Relaxed surfaces of CuVO3 (R-3)

Miller indices refer to the conventional cell with roughly a = 5.0 Å, c = 14.2 Å. A slab's termination, or an adsorbate's site, needn't be the most stable one. Unless it was free, the lattice is the bulk crystal's, which may come from another functional.

A (0001) slab with H2O added as an adsorbate (12 Cu, 2 H, 37 O and 12 V atoms), relaxed in r2SCAN+U with the first 18 atoms held:
63
Lattice="0 8.5421 0 -7.3977 4.2711 0 0 0 23.2188" pbc="T T F"
Cu -2.474 4.271 6.531
Cu -4.939 8.542 6.536
Cu -0.008 8.542 6.53
O -5.573 4.299 6.949
O -0.64 4.297 6.95
O -0.903 6.942 6.95
O -0.949 1.573 6.951
O -3.37 2.67 6.951
O -3.413 5.846 6.951
O -5.835 6.942 6.954
O -3.106 8.568 6.953
O -5.88 10.116 6.954
V -0.013 2.848 7.708
V -2.473 7.116 7.709
V -4.94 11.393 7.707
V -4.944 5.696 8.295
V -0.008 5.694 8.295
V -2.477 9.963 8.295
O -1.554 2.727 9.079
O -4.274 4.242 9.085
O -6.533 5.843 9.088
O -1.601 5.845 9.084
O -4.018 6.997 9.083
O -6.744 8.512 9.086
O -1.812 8.512 9.085
O -4.065 10.117 9.09
O -6.482 11.269 9.08
Cu -2.473 4.275 10.016
Cu -4.932 8.542 10.009
Cu -0.005 8.538 10.006
Cu -4.913 2.856 10.709
Cu -7.39 7.126 10.71
Cu -2.468 7.125 10.708
O -0.866 1.281 11.618
O -5.837 4.404 11.629
O -0.924 4.399 11.617
O -3.339 5.562 11.649
O -5.577 7.163 11.633
O -0.649 7.153 11.618
O -3.369 8.673 11.647
O -5.793 9.82 11.623
O -3.117 2.886 11.666
V -2.435 1.419 12.435
V -4.93 5.71 12.432
V -0.001 5.692 12.41
V -7.375 4.278 12.996
V -2.447 4.266 13.017
V -4.957 8.57 13.001
O -6.476 5.563 13.732
O -1.513 5.563 13.75
O -6.524 8.704 13.735
O -1.765 2.843 13.777
O -4.018 4.465 13.788
O -4.34 7.105 13.829
O -1.558 8.737 13.765
O -3.996 9.815 13.78
O -6.755 11.371 13.758
Cu -2.475 7.137 14.126
Cu -4.917 2.864 14.16
Cu -0.059 2.843 14.538
H -5.311 6.907 15.442
O -6.07 7.051 16.048
H -5.937 7.938 16.4

A (0001) slab with NH3 added as an adsorbate (12 Cu, 3 H, 1 N, 36 O and 12 V atoms), relaxed in r2SCAN+U with the first 18 atoms held:
64
Lattice="0 8.5421 0 -7.3977 4.2711 0 0 0 23.2188" pbc="T T F"
Cu -2.474 4.271 6.531
Cu -4.939 8.542 6.536
Cu -0.008 8.542 6.53
O -5.573 4.299 6.949
O -0.64 4.297 6.95
O -0.903 6.942 6.95
O -0.949 1.573 6.951
O -3.37 2.67 6.951
O -3.413 5.846 6.951
O -5.835 6.942 6.954
O -3.106 8.568 6.953
O -5.88 10.116 6.954
V -0.013 2.848 7.708
V -2.473 7.116 7.709
V -4.94 11.393 7.707
V -4.944 5.696 8.295
V -0.008 5.694 8.295
V -2.477 9.963 8.295
O -1.551 2.728 9.074
O -4.277 4.239 9.087
O -6.528 5.838 9.094
O -1.597 5.841 9.09
O -4.015 6.998 9.075
O -6.747 8.509 9.087
O -1.814 8.509 9.086
O -4.061 10.114 9.098
O -6.481 11.271 9.072
Cu -2.47 4.262 10.017
Cu -4.928 8.53 10.001
Cu 0.001 8.522 10.006
Cu -4.879 2.881 10.711
Cu -7.366 7.146 10.705
Cu -2.436 7.143 10.703
O -0.833 1.289 11.609
O -5.803 4.412 11.639
O -0.887 4.408 11.621
O -3.314 5.571 11.635
O -5.544 7.183 11.621
O -0.617 7.165 11.614
O -3.329 8.683 11.641
O -5.767 9.837 11.616
O -3.071 2.905 11.668
V -2.401 1.414 12.432
V -4.896 5.729 12.428
V -7.37 9.971 12.407
V -7.352 4.305 12.991
V -2.433 4.273 13.019
V -4.95 8.587 12.994
O -6.451 5.586 13.719
O -1.489 5.581 13.729
O -6.505 8.72 13.742
O -1.734 2.87 13.786
O -3.996 4.494 13.802
O -4.301 7.136 13.802
O -1.535 8.764 13.777
O -3.969 9.833 13.756
O -6.734 11.402 13.765
Cu -4.891 2.875 14.137
Cu -2.446 7.146 14.119
Cu -0.054 2.858 14.62
H -5.284 6.977 15.57
N -6.149 7.011 16.111
H -6.203 6.159 16.654
H -6.101 7.796 16.748

A (0001) slab with NH3 added as an adsorbate (12 Cu, 3 H, 1 N, 36 O and 12 V atoms), relaxed in r2SCAN+U with the first 18 atoms held:
64
Lattice="0 8.5421 0 -7.3977 4.2711 0 0 0 23.2188" pbc="T T F"
Cu -2.474 4.271 6.531
Cu -4.939 8.542 6.536
Cu -0.008 8.542 6.53
O -5.573 4.299 6.949
O -0.64 4.297 6.95
O -0.903 6.942 6.95
O -0.949 1.573 6.951
O -3.37 2.67 6.951
O -3.413 5.846 6.951
O -5.835 6.942 6.954
O -3.106 8.568 6.953
O -5.88 10.116 6.954
V -0.013 2.848 7.708
V -2.473 7.116 7.709
V -4.94 11.393 7.707
V -4.944 5.696 8.295
V -0.008 5.694 8.295
V -2.477 9.963 8.295
O -1.553 2.727 9.081
O -4.274 4.242 9.086
O -6.533 5.842 9.085
O -1.601 5.845 9.082
O -4.018 6.996 9.085
O -6.744 8.512 9.087
O -1.811 8.512 9.085
O -4.065 10.117 9.088
O -6.483 11.269 9.082
Cu -2.478 4.274 10.016
Cu -4.934 8.543 10.01
Cu -0.008 8.536 10.008
Cu -0.009 2.849 10.708
Cu -4.927 2.85 10.711
Cu -2.479 7.115 10.706
O -0.881 1.271 11.616
O -5.856 4.397 11.631
O -0.943 4.394 11.616
O -3.358 5.554 11.649
O -0.667 7.142 11.618
O -5.596 7.158 11.627
O -3.382 8.666 11.64
O -5.813 9.814 11.627
O -3.133 2.877 11.667
V -4.949 5.711 12.433
V -0.02 5.685 12.413
V -2.451 9.948 12.432
V -7.386 4.28 12.996
V -2.464 4.259 13.016
V -4.983 8.559 13.005
O -6.494 5.561 13.733
O -6.542 8.692 13.739
O -1.771 2.841 13.771
O -4.032 4.46 13.792
O -1.533 5.556 13.752
O -4.351 7.1 13.812
O -1.571 8.741 13.768
O -4.01 9.802 13.778
O -6.777 11.367 13.764
Cu -4.934 2.853 14.131
Cu -2.49 7.135 14.109
Cu -0.112 2.844 14.629
H -5.359 6.943 15.614
N -6.231 7.038 16.139
H -6.319 6.235 16.748
H -6.169 7.871 16.711

A (0001) slab (12 Cu, 36 O and 12 V atoms), relaxed in r2SCAN+U with the first 18 atoms held:
60
Lattice="0 8.5421 0 -7.3977 4.2711 0 0 0 23.2188" pbc="T T F"
Cu -2.474 4.271 6.531
Cu -4.939 8.542 6.536
Cu -0.008 8.542 6.53
O -5.573 4.299 6.949
O -0.64 4.297 6.95
O -0.903 6.942 6.95
O -0.949 1.573 6.951
O -3.37 2.67 6.951
O -3.413 5.846 6.951
O -5.835 6.942 6.954
O -3.106 8.568 6.953
O -5.88 10.116 6.954
V -0.013 2.848 7.708
V -2.473 7.116 7.709
V -4.94 11.393 7.707
V -4.944 5.696 8.295
V -0.008 5.694 8.295
V -2.477 9.963 8.295
O -1.551 2.726 9.083
O -4.277 4.242 9.084
O -6.533 5.843 9.085
O -1.6 5.843 9.083
O -4.017 6.996 9.086
O -6.742 8.514 9.086
O -1.81 8.513 9.086
O -4.066 10.115 9.085
O -6.483 11.268 9.085
Cu -2.478 4.271 10.012
Cu -4.941 8.543 10.013
Cu -0.01 8.541 10.014
Cu -0.013 2.846 10.703
Cu -2.479 7.116 10.706
Cu -4.945 11.388 10.707
O -0.887 1.274 11.633
O -3.144 2.874 11.635
O -5.871 4.391 11.636
O -0.938 4.389 11.633
O -3.356 5.543 11.632
O -5.612 7.145 11.633
O -0.678 7.143 11.632
O -3.403 8.662 11.633
O -5.82 9.813 11.636
V -4.943 5.697 12.424
V -0.017 5.692 12.424
V -2.476 9.961 12.424
V -2.481 4.265 13.01
V -4.949 8.543 13.01
V -0.008 8.541 13.01
O -1.846 2.818 13.769
O -4.051 4.446 13.767
O -6.471 5.542 13.77
O -1.54 5.541 13.764
O -4.312 7.09 13.764
O -6.518 8.716 13.769
O -1.585 8.716 13.763
O -4.006 9.811 13.768
O -6.779 11.362 13.768
Cu -0.013 2.844 14.188
Cu -2.478 7.116 14.185
Cu -4.944 11.387 14.187
